Relaxed point defects in Cu4Sn7S16 (R3m)

Each is one defect in a periodic cell, named by the atoms that it adds and removes. Nearby atoms may have rearranged, and its site needn't be the most stable one. Unless it was free, the lattice is the bulk crystal's, which may come from another functional.

One interstitial H atom (Cu12HS48Sn21, charge +1), loosely relaxed in r2SCAN:
82
Lattice="-11.0741 -6.3936 0 -11.0741 6.3936 0 -3.6914 -2.1312 -12.1199" pbc="T T T"
S -14.739 -6.286 -12.05
S -16.479 -3.253 -12.051
S -9.05 -3.244 -12.08
S -11.04 0.093 -12.063
S -12.799 3.141 -12.055
S -20.328 -3.229 -12.029
S -12.925 -3.224 -12.036
S -22.121 0 -12.026
S -14.739 0.006 -11.96
S -18.405 0.074 -12.042
S -7.34 -0.008 -11.95
S -16.575 3.204 -11.917
Sn -16.547 -5.304 -10.553
Sn -12.933 -5.292 -10.579
Sn -22.119 -2.189 -10.567
Sn -14.713 -2.177 -10.574
Sn -20.205 1.088 -10.596
Sn -12.852 1.079 -10.567
Sn -9.233 1.091 -10.585
Sn -7.348 -2.155 -10.508
Sn -16.617 1.066 -10.536
S -14.736 -4.26 -9.056
S -11.045 2.118 -9.062
S -18.437 -4.306 -9.013
S -11.032 -4.336 -9.036
S -23.913 -1.029 -9.024
S -20.344 -1.018 -9.02
S -16.525 -1.042 -8.999
S -12.939 -1.035 -9.005
S -9.16 -1.027 -9.002
S -5.574 -1.006 -8.966
S -18.441 2.121 -9.042
S -14.729 2.054 -8.986
Cu -11.043 -2.162 -8.261
Cu -18.453 -2.101 -8.26
Cu -14.747 4.264 -8.268
Sn -22.12 0.015 -7.408
Sn -14.735 -0.014 -7.396
Sn -7.389 0.043 -7.398
S -12.866 -5.351 -5.956
S -5.586 1.106 -5.953
S -22.142 -2.07 -5.941
S -18.469 -2.104 -5.934
S -14.768 -2.078 -5.925
S -11.062 -2.136 -5.933
S -3.717 -2.146 -5.948
S -7.383 -2.049 -5.923
S -20.338 1.043 -5.91
S -12.918 1.025 -5.947
S -9.197 1.044 -5.934
S -16.538 1.051 -5.923
Sn -1.838 -1.059 -4.48
Sn -5.563 -0.973 -4.484
Sn -14.699 2.081 -4.457
Sn -11.077 -4.278 -4.41
Sn -20.324 -1.051 -4.392
Sn -12.928 -1.075 -4.411
Sn -16.606 -1.046 -4.408
Sn -9.229 -1.048 -4.397
Sn -7.42 2.148 -4.418
S -5.709 -3.281 -3.132
Cu -14.796 -4.25 -2.984
S -12.865 -3.169 -2.979
S -16.718 -3.139 -2.965
S -11.09 -0.081 -2.958
S -3.703 -0.085 -3.007
S -9.205 3.235 -2.975
S -11.116 -6.406 -2.92
S -9.379 -3.126 -2.896
S -18.476 -0.153 -2.89
S -14.766 0.013 -2.934
S -7.37 0.006 -2.937
Cu -11.147 2.15 -2.933
S -13.073 3.292 -2.932
Cu -7.568 -4.364 -2.293
H -4.996 -2.863 -2.039
Cu -11.037 -2.174 -1.422
Cu -18.434 -2.096 -1.417
Cu -3.281 -1.674 -1.383
Cu -22.064 0.037 -0.188
Cu -7.289 -0.005 -0.131
Cu -14.704 -0.002 -0.037

One interstitial H atom (Cu12HS48Sn21, charge -1), loosely relaxed in r2SCAN:
82
Lattice="-11.0741 -6.3936 0 -11.0741 6.3936 0 -3.6914 -2.1312 -12.1199" pbc="T T T"
S -14.809 -6.27 -12.098
S -20.442 -3.219 -12.076
S -13.049 -3.226 -12.079
S -5.713 -3.216 -12.102
S -14.775 0.012 -12.056
S -18.518 0.128 -12.1
S -11.113 0.143 -12.105
S -11.092 -6.375 -12
S -16.628 -3.208 -12.036
S -7.409 0.013 -11.979
S -12.941 3.209 -12.022
S -9.297 -3.15 -11.921
Sn -16.613 -5.281 -10.589
Sn -12.996 -5.288 -10.587
Sn -9.234 -5.296 -10.555
Sn -22.195 -2.155 -10.576
Sn -14.819 -2.173 -10.596
Sn -16.706 1.111 -10.606
Sn -12.909 1.117 -10.589
Sn -9.305 1.105 -10.584
Sn -7.417 -2.137 -10.519
S -14.824 -4.246 -9.062
S -11.131 2.152 -9.053
S -12.887 -7.401 -8.997
S -18.501 -4.312 -8.998
S -11.121 -4.307 -8.992
S -7.431 -4.261 -9.045
S -20.372 -1.03 -9.021
S -16.584 -1.018 -9.014
S -12.994 -1.02 -9.046
S -9.212 -0.998 -8.964
S -5.596 -1.014 -9.014
S -14.807 2.08 -9.019
Cu -18.461 -2.123 -8.256
Cu -11.11 -2.12 -8.254
Cu -3.682 -2.122 -8.268
Sn -11.082 -6.374 -7.417
Sn -14.78 -0.002 -7.43
Sn -7.409 0.021 -7.399
S -12.875 -5.308 -5.952
S -14.752 -2.073 -5.958
S -20.344 1.03 -5.957
S -16.621 0.992 -5.956
S -12.969 1.03 -5.962
S -5.579 1.026 -5.958
S -14.734 4.258 -5.961
S -18.456 -2.153 -5.942
S -22.155 -2.069 -5.939
S -11.044 -2.116 -5.943
S -7.387 -2.076 -5.95
S -9.187 1.038 -5.882
Sn -5.543 -1.076 -4.462
Sn -1.821 -0.992 -4.47
Sn -14.829 2.071 -4.468
Sn -11.037 -4.253 -4.424
Sn -20.307 -1.066 -4.415
Sn -16.593 -1.106 -4.422
Sn -12.914 -1.057 -4.416
Sn -9.198 -1.063 -4.386
Sn -7.356 2.106 -4.385
S -12.722 3.089 -3.134
Cu -14.7 -4.3 -2.964
S -16.615 -3.191 -2.991
S -12.807 -3.157 -2.959
S -9.234 -3.182 -2.98
S -3.674 -0.138 -2.952
S -11.082 -6.389 -2.924
S -11.046 -0.17 -2.872
S -18.435 -0.12 -2.942
S -14.774 -0.017 -2.917
S -7.35 -0.024 -2.897
S -16.47 3.267 -2.912
S -9.073 3.257 -2.898
Cu -18.375 2.101 -2.812
Cu -10.854 2.016 -2.266
H -13.462 3.497 -2.068
Cu -11.045 -2.155 -1.462
Cu -18.589 -2.029 -1.397
Cu -4.146 -1.807 -1.335
Cu -7.492 0.072 -0.303
Cu -11.185 -6.363 -0.233
Cu -14.84 0.037 -0.219

One interstitial O atom (Cu12OS48Sn21, charge -2), relaxed in r2SCAN:
82
Lattice="-11.0741 -6.3936 0 -11.0741 6.3936 0 -3.6914 -2.1312 -12.1199" pbc="T T T"
S -14.694 -6.363 -12.023
S -20.332 -3.297 -12.037
S -9.025 -3.306 -12.018
S -12.889 -3.244 -12.036
Cu -10.942 -2.209 -11.997
S -22.094 -0.089 -12.01
S -18.402 0.013 -12.026
S -14.684 0.013 -12.007
S -10.976 -0.008 -11.979
S -7.303 -0.043 -11.976
S -16.574 3.156 -11.985
S -12.722 3.14 -11.947
Sn -14.733 -2.203 -10.663
Sn -16.527 -5.343 -10.591
Sn -12.841 -5.31 -10.611
Sn -16.581 1.089 -10.585
Sn -21.999 -2.187 -10.459
Sn -7.297 -2.208 -10.523
Sn -20.187 0.977 -10.522
Sn -9.179 1.034 -10.55
Sn -12.763 1.05 -10.542
S -10.928 -4.405 -9.137
S -14.762 -4.276 -9.145
S -18.38 -4.331 -9.011
S -13.008 -1.053 -9
S -23.944 -1.044 -8.958
S -16.523 -1.048 -9.046
S -9.063 -1.03 -8.991
S -5.526 -1.046 -8.969
S -18.354 2.083 -9.034
S -14.699 2.058 -9.001
S -10.976 2.078 -9.006
S -20.34 -1.068 -8.933
Cu -18.425 -2.137 -8.284
Cu -14.74 4.226 -8.181
Cu -11.786 -2.602 -7.976
Sn -14.783 0.024 -7.411
Sn -7.34 0.007 -7.382
Sn -11.529 -6.297 -7.105
S -12.867 -4.157 -6.81
S -9.448 -5.371 -5.968
S -16.582 1.079 -5.958
S -18.449 -2.096 -5.938
S -14.781 -1.994 -5.899
S -7.328 -2.042 -5.896
S -10.952 -1.884 -5.9
S -12.982 1.093 -5.92
S -9.105 1.088 -5.896
S -5.536 1.067 -5.917
S -11.075 4.243 -5.841
S -14.67 4.295 -5.85
O -12.452 -6.03 -5.174
Sn -11.326 -4.27 -4.644
Sn -20.369 -1.052 -4.404
Sn -16.608 -1.036 -4.425
Sn -12.855 -0.962 -4.395
Sn -5.476 -1.02 -4.423
Sn -14.8 2.137 -4.439
Sn -7.366 2.156 -4.393
Sn -9.176 -1.031 -4.312
Sn -12.778 5.19 -4.004
Cu -14.811 -4.284 -2.963
S -12.901 -3.166 -3.045
S -9.434 -3.192 -3.002
S -5.508 -3.156 -2.988
S -16.691 -3.12 -2.951
S -18.457 -0.053 -3.003
S -11.051 -0.066 -2.872
S -3.699 -0.109 -2.867
S -14.765 0.022 -2.918
S -7.321 0.02 -2.911
S -9.1 3.276 -2.901
Cu -7.471 -4.224 -2.761
S -13.066 3.1 -2.765
S -22.013 -0.041 -2.693
Cu -11.025 2.15 -2.585
Cu -11.222 -2.585 -1.537
Cu -18.539 -1.774 -1.453
Cu -15.061 3.963 -1.413
Cu -22.023 -0.061 -0.325
Cu -14.717 -0.072 -0.218
S -12.788 -1.174 -0.015

One interstitial O atom (Cu12OS48Sn21), loosely relaxed in r2SCAN:
82
Lattice="-11.0741 -6.3936 0 -11.0741 6.3936 0 -3.6914 -2.1312 -12.1199" pbc="T T T"
S -20.345 -3.28 -12.056
S -22.124 -0.034 -12.051
S -18.43 0.071 -12.066
S -11.07 0.058 -12.052
S -12.837 3.074 -12.07
S -14.752 -6.353 -12.045
S -12.998 -3.262 -12.034
S -9.143 -3.251 -12.05
S -16.525 -3.241 -12.017
S -7.367 -0.027 -12.009
S -16.663 3.121 -12.013
S -14.746 -0.03 -11.94
Sn -16.55 -5.333 -10.585
Sn -12.937 -5.349 -10.593
Sn -22.144 -2.221 -10.644
Sn -7.364 -2.211 -10.567
Sn -20.255 1.067 -10.623
Sn -16.628 1.063 -10.552
Sn -9.257 1.052 -10.58
Sn -14.75 -2.2 -10.532
Sn -12.866 1.042 -10.546
S -11.016 -4.366 -9.091
S -14.749 -4.308 -9.067
S -23.893 -1.112 -9.096
S -20.304 -1.089 -9.073
S -18.458 2.087 -9.066
S -11.052 2.108 -9.073
S -18.438 -4.37 -9.019
S -16.543 -1.059 -8.984
S -12.959 -1.069 -8.979
S -9.155 -1.067 -9.01
S -5.579 -1.056 -9.01
S -14.747 2.036 -8.985
Cu -18.427 -2.187 -8.253
Cu -11.049 -2.178 -8.256
Cu -14.735 4.247 -8.262
Sn -22.054 -0.077 -7.53
Sn -14.767 -0.026 -7.38
Sn -7.371 -0.033 -7.4
O -12.722 -5.477 -6.951
S -9.414 -5.353 -5.897
S -11.113 -2.197 -5.916
S -18.476 -2.14 -5.938
S -14.787 -2.096 -5.905
S -7.383 -2.095 -5.915
S -3.691 -2.1 -5.917
S -22.241 -1.991 -5.908
S -16.577 1.009 -5.929
S -12.986 1.01 -5.91
S -9.178 1.006 -5.95
S -5.593 1.018 -5.919
S -13.146 -5.216 -5.457
Sn -20.335 -1.065 -4.399
Sn -16.622 -1.077 -4.388
Sn -12.95 -1.106 -4.383
Sn -9.243 -1.099 -4.441
Sn -5.552 -1.066 -4.38
Sn -14.786 2.117 -4.438
Sn -7.392 2.101 -4.421
Sn -11.089 -4.273 -4.221
Sn -12.949 5.309 -4.243
S -11.077 -0.109 -2.976
Cu -11.083 2.101 -3.011
S -16.543 3.214 -2.96
S -9.172 3.212 -2.998
S -16.723 -3.17 -2.928
S -9.306 -3.134 -2.885
S -18.478 -0.13 -2.928
S -14.786 -0.001 -2.927
S -7.422 -0.024 -2.929
S -13.014 3.182 -2.931
S -12.859 -3.107 -2.801
S -3.758 -0.153 -2.799
S -22.124 -0.053 -2.807
Cu -18.466 2.098 -2.675
Cu -14.787 -4.283 -2.522
Cu -18.467 -2.197 -1.475
Cu -11.054 -1.997 -1.41
Cu -14.9 4.166 -1.449
Cu -14.756 -0.013 -0.122
Cu -7.381 -0.026 -0.126
Cu -11.051 6.349 -0.062

One interstitial P atom (Cu12PS48Sn21, charge -3), loosely relaxed in r2SCAN:
82
Lattice="-11.0741 -6.3936 0 -11.0741 6.3936 0 -3.6914 -2.1312 -12.1199" pbc="T T T"
S -13.077 -3.258 -12.086
S -14.782 0.017 -12.052
S -14.835 -6.33 -11.952
S -20.422 -3.241 -12.007
S -16.603 -3.226 -11.999
S -9.257 -3.158 -11.951
S -18.515 0.107 -12.048
S -11.049 0.133 -12.043
S -12.9 3.209 -11.965
S -11.109 -6.37 -11.945
S -5.608 -3.175 -11.922
S -7.422 0.091 -11.799
Cu -3.718 -2.122 -11.598
Sn -13.005 -5.297 -10.56
Sn -14.788 -2.155 -10.579
Sn -16.694 1.107 -10.565
Sn -12.893 1.098 -10.607
Sn -16.595 -5.283 -10.463
Sn -9.261 -5.245 -10.547
Sn -7.44 -2.158 -10.51
Sn -22.172 -2.149 -10.522
Sn -9.281 1.121 -10.441
S -16.641 -1.054 -9.087
S -12.916 -1.047 -9.107
S -12.925 -7.43 -9.017
S -11.13 -4.291 -9.003
S -7.431 -4.271 -9.017
S -14.779 -4.228 -9.009
S -20.371 -1 -8.995
S -5.587 -1.041 -8.962
S -14.784 2.007 -9.032
S -11.126 2.134 -9.008
S -18.474 -4.264 -8.917
S -9.186 -1.02 -8.92
Cu -14.782 4.191 -8.447
Cu -18.503 -2.08 -8.292
Cu -11.067 -2.129 -8.339
Sn -14.769 -0.128 -7.44
Sn -11.113 -6.383 -7.327
Sn -7.353 0.016 -7.324
S -14.746 4.088 -6.084
S -11.025 -2.187 -5.971
S -16.618 0.945 -5.98
S -12.887 0.961 -6.01
S -14.738 -2.271 -5.851
S -18.484 -2.188 -5.947
S -7.382 -2.153 -5.927
S -11.024 4.204 -5.897
S -20.311 1 -5.849
S -9.185 0.998 -5.849
S -5.496 1.035 -5.829
S -12.991 -5.334 -5.747
Sn -14.735 1.995 -4.555
Sn -5.528 -1.247 -4.474
Sn -16.618 -1.088 -4.457
Sn -12.852 -1.058 -4.49
Sn -20.303 -1.11 -4.376
Sn -9.187 -1.133 -4.371
Sn -7.362 2.06 -4.356
Sn -12.848 5.128 -4.445
Sn -11.06 -4.32 -4.341
Cu -14.68 -4.091 -4.267
Cu -18.528 1.991 -3.141
S -16.55 2.938 -3.07
S -16.619 -3.145 -3.032
S -12.752 -3.016 -2.964
S -14.736 -0.065 -2.985
S -11.015 -0.103 -2.964
S -12.898 2.926 -3.029
S -9.26 -3.216 -2.944
S -18.436 -0.193 -2.928
S -22.122 -0.077 -2.915
S -7.359 -0.068 -2.89
S -9.058 3.225 -2.862
P -3.661 -0.848 -2.798
Cu -10.909 2.067 -2.46
S -3.477 1.048 -2.358
Cu -14.681 3.596 -1.71
Cu -18.232 -2.255 -1.49
Cu -11.362 -1.781 -1.454
Cu -14.829 0.023 -0.21
Cu -7.492 0.045 -0.104

One interstitial P atom (Cu12PS48Sn21, charge -1), relaxed in r2SCAN:
82
Lattice="-11.0741 -6.3936 0 -11.0741 6.3936 0 -3.6914 -2.1312 -12.1199" pbc="T T T"
S -9.168 -3.219 -12.066
S -22.136 -0.013 -12.074
S -18.443 0.106 -12.063
S -11.079 0.115 -12.077
S -20.386 -3.271 -12.037
S -16.616 -3.215 -11.961
S -5.616 -3.236 -12.04
S -14.777 0.017 -12.038
S -7.376 0.012 -12.008
S -12.893 3.207 -12.013
Sn -12.96 -5.265 -10.644
Sn -9.202 -5.29 -10.604
Sn -22.14 -2.172 -10.574
Sn -14.752 -2.164 -10.594
Sn -7.411 -2.16 -10.592
Sn -16.659 1.093 -10.568
Sn -12.902 1.124 -10.612
Sn -9.264 1.064 -10.558
Sn -16.564 -5.35 -10.55
S -14.752 -4.259 -9.083
S -11.107 -4.275 -9.144
S -7.408 -4.252 -9.08
S -20.301 -1.057 -9.126
S -5.555 -1.077 -9.071
S -12.989 -1.008 -9.06
S -9.216 -1.043 -9.059
S -11.092 2.125 -9.081
S -12.859 -7.411 -9.044
S -18.448 -4.35 -9
S -16.545 -1.03 -9.009
S -14.777 2.066 -9.005
Cu -11.125 -2.12 -8.366
Cu -18.445 -2.149 -8.286
Cu -14.741 4.264 -8.285
Sn -11.083 -6.398 -7.415
Sn -14.761 0.003 -7.414
Sn -7.377 0.002 -7.387
S -14.767 -2.09 -5.962
S -11.118 -2.125 -6.034
S -12.947 1.055 -5.964
S -13.011 -5.394 -5.891
S -7.364 -2.201 -5.882
S -18.437 -2.144 -5.937
S -16.541 1.017 -5.894
S -5.529 1.037 -5.873
S -9.205 1.144 -5.912
S -14.755 4.239 -5.929
S -9.151 -5.268 -5.829
S -11.049 4.241 -5.84
Sn -11.268 -4.284 -4.472
Sn -12.921 -1.053 -4.473
P -7.836 -4.039 -4.437
Sn -16.574 -1.107 -4.403
Sn -9.304 -0.904 -4.445
Sn -14.71 2.114 -4.393
Sn -7.347 2.106 -4.408
Sn -12.886 5.301 -4.403
Sn -20.327 -1.113 -4.344
Sn -5.515 -1.037 -4.344
S -9.212 -3.211 -3.123
S -16.631 -3.198 -2.958
S -11.088 -6.382 -2.886
S -12.848 -3.101 -2.917
S -11.131 -0.109 -2.879
S -3.636 -0.13 -2.883
S -14.734 -0.03 -2.921
S -7.377 0.015 -2.883
S -12.947 3.223 -2.931
S -9.1 3.201 -2.9
S -18.377 -0.294 -2.778
S -16.342 3.263 -2.799
Cu -14.721 -4.306 -2.691
Cu -11.033 2.122 -2.496
Cu -18.02 1.861 -2.289
Cu -18.342 -2.292 -1.489
Cu -14.594 4.251 -1.472
Cu -11.47 -1.915 -1.4
Cu -11.109 -6.331 -0.219
Cu -14.821 0.029 -0.196
Cu -7.391 0.027 -0.225
S -11.082 -4.112 -0.013
S -9.336 -1.075 -0.012

One interstitial P atom (Cu12PS48Sn21, charge -2, atomic moments summing to 0.7 μB), relaxed in r2SCAN:
82
Lattice="-11.0741 -6.3936 0 -11.0741 6.3936 0 -3.6914 -2.1312 -12.1199" pbc="T T T"
S -13.052 -3.254 -12.067
S -14.82 -6.312 -11.961
S -20.426 -3.253 -12.008
S -16.594 -3.237 -12.005
S -9.229 -3.179 -11.961
S -14.776 0.014 -12.042
S -18.507 0.073 -12.029
S -11.049 0.108 -12.025
S -12.893 3.208 -11.974
S -11.105 -6.368 -11.939
S -5.611 -3.185 -11.939
S -7.419 0.087 -11.795
Cu -3.714 -2.108 -11.711
Sn -14.783 -2.163 -10.587
Sn -16.683 1.107 -10.567
Sn -12.889 1.104 -10.603
Sn -16.591 -5.286 -10.465
Sn -12.996 -5.295 -10.549
Sn -9.252 -5.256 -10.541
Sn -7.433 -2.157 -10.514
Sn -22.173 -2.148 -10.528
Sn -9.282 1.113 -10.436
S -16.608 -1.052 -9.069
S -12.945 -1.047 -9.08
S -12.909 -7.419 -9.003
S -11.117 -4.302 -8.985
S -7.419 -4.27 -9.025
S -14.774 -4.221 -9.007
S -20.371 -0.997 -8.988
S -5.594 -1.044 -8.964
S -14.779 2.015 -9.035
S -11.125 2.14 -9.003
S -18.474 -4.272 -8.918
S -9.194 -1.023 -8.924
Cu -14.783 4.212 -8.42
Cu -18.482 -2.074 -8.268
Cu -11.102 -2.126 -8.277
Sn -14.765 -0.099 -7.453
Sn -11.101 -6.382 -7.341
Sn -7.359 0.013 -7.336
S -14.748 4.089 -6.073
S -16.584 0.948 -5.981
S -12.92 0.957 -6.004
S -18.482 -2.182 -5.946
S -14.75 -2.225 -5.867
S -11.036 -2.178 -5.95
S -7.381 -2.153 -5.935
S -20.334 1.011 -5.86
S -9.18 1.006 -5.853
S -11.028 4.219 -5.926
S -12.962 -5.348 -5.788
S -5.503 1.049 -5.835
Sn -5.546 -1.245 -4.478
Sn -12.86 -1.061 -4.469
Sn -14.735 2.007 -4.522
Sn -12.841 5.13 -4.455
Sn -20.302 -1.108 -4.367
Sn -16.636 -1.08 -4.446
Sn -9.187 -1.128 -4.371
Sn -7.367 2.066 -4.359
Sn -11.072 -4.315 -4.338
Cu -14.706 -4.105 -4.344
Cu -18.544 1.99 -3.068
S -16.569 2.953 -3.061
S -16.631 -3.137 -3.041
S -12.777 -3.035 -2.972
S -14.747 -0.058 -2.977
S -11.017 -0.11 -2.956
S -12.89 2.943 -3.015
S -9.281 -3.211 -2.938
S -18.447 -0.189 -2.916
S -22.124 -0.067 -2.926
S -7.368 -0.056 -2.898
S -9.064 3.219 -2.867
P -3.668 -0.851 -2.831
Cu -10.909 2.056 -2.455
S -3.537 1.059 -2.417
Cu -14.693 3.627 -1.666
Cu -18.184 -2.319 -1.476
Cu -11.332 -1.816 -1.458
Cu -14.827 -0.012 -0.213
Cu -7.452 0.016 -0.125

One interstitial Al atom (AlCu12S48Sn21, charge +3), relaxed in r2SCAN:
82
Lattice="-11.0741 -6.3936 0 -11.0741 6.3936 0 -3.6914 -2.1312 -12.1199" pbc="T T T"
S -20.403 -3.255 -12.083
S -13.019 -3.261 -12.086
S -9.121 -3.263 -12.078
S -18.457 0.119 -12.079
S -12.807 3.129 -12.117
S -16.597 -3.208 -12.005
S -14.765 -0.003 -12.02
S -11.074 0.011 -12.007
S -7.383 -0.002 -12.02
S -16.62 3.188 -11.971
S -22.141 0.002 -11.879
Sn -16.57 -5.318 -10.601
Sn -13.011 -5.283 -10.576
Sn -22.151 -2.238 -10.574
Sn -14.757 -2.179 -10.592
Sn -7.393 -2.172 -10.569
Sn -20.214 1.112 -10.551
Sn -16.65 1.072 -10.57
Sn -12.887 1.09 -10.602
Sn -9.264 1.091 -10.592
S -14.788 -4.263 -9.065
S -23.977 -1.058 -9.054
S -11.082 2.106 -9.065
S -18.46 -4.291 -9.044
S -11.075 -4.336 -9.02
S -12.943 -1.058 -9.044
S -20.364 -1.033 -9.019
S -16.544 -1.028 -9.008
S -9.16 -1.03 -9.007
S -5.597 -1.023 -9.014
S -18.442 2.136 -9.039
S -14.757 2.054 -9.015
Cu -11.037 -2.157 -8.234
Cu -18.457 -2.092 -8.234
Cu -14.787 4.248 -8.232
Sn -22.215 -0.04 -7.508
Sn -14.689 -0.038 -7.489
Sn -7.376 0.083 -7.489
S -12.855 -5.366 -5.964
S -22.148 -2.057 -5.962
S -14.763 -2.056 -5.953
S -12.969 1.03 -5.954
S -9.16 1.028 -5.952
S -5.592 1.037 -5.951
S -9.235 -5.332 -5.903
S -18.45 -2.102 -5.913
S -11.045 -2.141 -5.913
S -7.376 -2.111 -5.89
S -3.716 -2.147 -5.916
S -16.591 1.062 -5.893
Al -7.382 -4.263 -4.628
Sn -11.123 -4.291 -4.417
Sn -20.351 -1.094 -4.416
Sn -16.558 -1.091 -4.4
Sn -12.919 -1.061 -4.424
Sn -1.843 -1.064 -4.432
Sn -9.225 -1.008 -4.399
Sn -5.533 -1.004 -4.401
Sn -14.71 2.101 -4.404
Sn -7.378 2.129 -4.423
S -9.093 -3.278 -3.164
S -18.458 0.159 -3.163
S -16.744 3.118 -3.166
S -11.081 -6.398 -2.93
S -16.725 -3.121 -2.91
S -12.822 -3.146 -2.94
S -11.067 -0.135 -2.909
S -3.691 -0.123 -2.918
S -14.756 -0.003 -2.923
S -7.38 0.007 -2.922
S -13.028 3.259 -2.921
S -9.136 3.256 -2.94
Cu -14.774 -4.26 -2.597
Cu -11.077 2.124 -2.602
Cu -7.371 -4.253 -1.92
Cu -18.477 -2.47 -1.37
Cu -11.375 -1.981 -1.371
Cu -3.359 -1.938 -1.361
Cu -22.097 0.026 -0.201
Cu -7.38 -0.069 -0.126
Cu -14.82 0.032 -0.12
S -11.073 -4.138 0.001

One interstitial Al atom (AlCu12S48Sn21, charge +1), loosely relaxed in r2SCAN:
82
Lattice="-11.0741 -6.3936 0 -11.0741 6.3936 0 -3.6914 -2.1312 -12.1199" pbc="T T T"
S -18.49 -6.328 -12.071
S -14.824 -6.278 -12.064
S -20.423 -3.225 -12.078
S -16.633 -3.18 -12.077
S -11.121 0.097 -12.084
S -11.132 -6.364 -12.047
S -14.813 0.123 -12.041
S -12.971 3.145 -12.045
Sn -13.022 -5.265 -10.589
Sn -9.266 -5.295 -10.585
Sn -16.64 -5.234 -10.623
Sn -22.207 -2.169 -10.619
Sn -14.822 -2.165 -10.625
Sn -7.437 -2.124 -10.565
Sn -12.913 1.084 -10.563
Sn -9.313 1.099 -10.597
Sn -16.69 1.089 -10.5
S -7.474 -4.283 -9.071
S -14.839 -4.233 -9.092
S -20.404 -1.031 -9.061
S -11.132 2.146 -9.087
S -12.901 -7.39 -9.032
S -18.508 -4.317 -9.02
S -11.126 -4.297 -9.043
S -16.615 -1.016 -9
S -13.017 -1.018 -9.016
S -9.223 -1.009 -9.004
S -5.601 -0.982 -9.031
S -14.806 2.111 -8.996
Cu -18.508 -2.106 -8.26
Cu -11.117 -2.089 -8.26
Cu -3.704 -2.055 -8.241
Sn -11.109 -6.387 -7.431
Sn -14.795 0.01 -7.418
Sn -7.392 0.006 -7.417
S -9.311 -5.36 -5.958
S -9.208 1.029 -5.958
S -12.914 -5.347 -5.932
S -22.178 -2.067 -5.938
S -18.483 -2.126 -5.947
S -14.801 -2.059 -5.938
S -11.106 -2.134 -5.946
S -7.412 -2.093 -5.943
S -3.721 -2.115 -5.932
S -16.614 1.026 -5.924
S -12.992 1.022 -5.931
S -5.58 1.04 -5.948
Sn -1.867 -1.04 -4.475
Sn -14.817 2.085 -4.451
Sn -11.091 -4.252 -4.429
Sn -16.634 -1.071 -4.403
Sn -12.961 -1.086 -4.399
Sn -9.257 -1.059 -4.439
Sn -20.303 -1.045 -4.433
Sn -5.605 -1.047 -4.45
Sn -7.4 2.112 -4.442
S -16.691 -3.18 -2.969
S -9.296 -3.158 -2.97
S -11.102 -0.11 -2.958
S -12.829 -3.155 -2.91
S -5.457 -3.116 -2.88
S -22.193 -0.073 -2.914
S -18.474 -0.121 -2.909
S -3.725 -0.131 -2.896
S -14.802 -0.012 -2.912
S -7.426 -0.006 -2.926
S -13.054 3.292 -2.897
S -9.198 3.273 -2.939
Cu -11.094 2.101 -2.846
Cu -14.747 -4.249 -2.397
Cu -18.461 2.114 -2.397
Cu -10.934 -2.271 -1.483
Cu -18.234 -2.218 -1.469
Al -3.785 -2.113 -1.44
Cu -11.128 4.173 -1.413
Cu -14.851 0.034 -0.461
Cu -7.455 0.014 -0.539
Cu -11.157 -6.336 -0.327
S -9.347 -1.108 0.001
S -5.51 -1.118 -0.019
S -14.813 2.279 0
S -13.061 5.232 -0.049

One interstitial Al atom (AlCu12S48Sn21, charge +2, atomic moments summing to 0.8 μB), loosely relaxed in r2SCAN:
82
Lattice="-11.0741 -6.3936 0 -11.0741 6.3936 0 -3.6914 -2.1312 -12.1199" pbc="T T T"
S -14.819 -6.293 -12.087
S -20.402 -3.209 -12.07
S -16.576 -3.21 -12.111
S -13.025 -3.231 -12.105
S -7.412 0.038 -12.063
S -11.105 0.102 -12.09
S -12.91 3.14 -12.086
S -11.103 -6.366 -12.05
S -14.808 0.121 -12.03
Sn -16.621 -5.262 -10.613
Sn -13.008 -5.283 -10.612
Sn -9.255 -5.305 -10.571
Sn -22.183 -2.158 -10.594
Sn -14.796 -2.177 -10.6
Sn -7.433 -2.123 -10.554
Sn -12.894 1.09 -10.565
Sn -9.3 1.111 -10.601
Sn -16.679 1.092 -10.514
S -14.813 -4.259 -9.092
S -7.448 -4.272 -9.082
S -11.113 2.141 -9.081
S -12.899 -7.392 -9.031
S -18.49 -4.324 -9.026
S -11.122 -4.304 -9.046
S -20.394 -1.019 -9.034
S -16.607 -1.01 -9.016
S -13.012 -1.005 -9.019
S -9.221 -1.006 -9.022
S -5.603 -0.997 -9.033
S -14.796 2.099 -9.008
Cu -18.494 -2.12 -8.267
Cu -11.114 -2.096 -8.269
Cu -3.707 -2.077 -8.251
Sn -11.117 -6.378 -7.421
Sn -14.804 0.013 -7.407
Sn -7.4 0 -7.413
S -11.106 4.319 -5.953
S -9.318 -5.355 -5.946
S -12.915 -5.343 -5.927
S -18.492 -2.134 -5.947
S -14.81 -2.065 -5.94
S -11.107 -2.132 -5.949
S -7.413 -2.088 -5.926
S -3.731 -2.122 -5.927
S -16.623 1.032 -5.926
S -12.996 1.028 -5.932
S -9.199 1.024 -5.939
S -5.6 1.036 -5.937
Sn -1.862 -1.04 -4.487
Sn -14.824 2.075 -4.458
Sn -11.096 -4.25 -4.42
Sn -16.637 -1.074 -4.406
Sn -12.976 -1.087 -4.424
Sn -9.254 -1.071 -4.422
Sn -20.32 -1.045 -4.449
Sn -5.611 -1.044 -4.445
Sn -7.401 2.109 -4.426
S -11.122 -0.112 -2.972
S -9.22 3.271 -2.962
S -16.73 -3.161 -2.938
S -12.868 -3.16 -2.938
S -9.342 -3.149 -2.93
S -5.468 -3.126 -2.894
S -22.198 -0.076 -2.907
S -18.488 -0.113 -2.926
S -3.727 -0.132 -2.908
S -14.801 -0.005 -2.901
S -7.418 -0.011 -2.906
Cu -11.118 2.1 -2.88
S -13.066 3.282 -2.907
Cu -14.791 -4.255 -2.455
Cu -7.42 -4.272 -2.452
Cu -11.117 -2.151 -1.483
Cu -18.324 -2.124 -1.457
Al -3.772 -2.116 -1.464
Cu -11.071 4.172 -1.439
Cu -14.804 0.025 -0.401
Cu -7.427 0.014 -0.41
Cu -11.125 -6.365 -0.3
S -5.484 -1.121 -0.018
S -1.989 -1.145 -0.03
S -14.801 2.275 -0.009
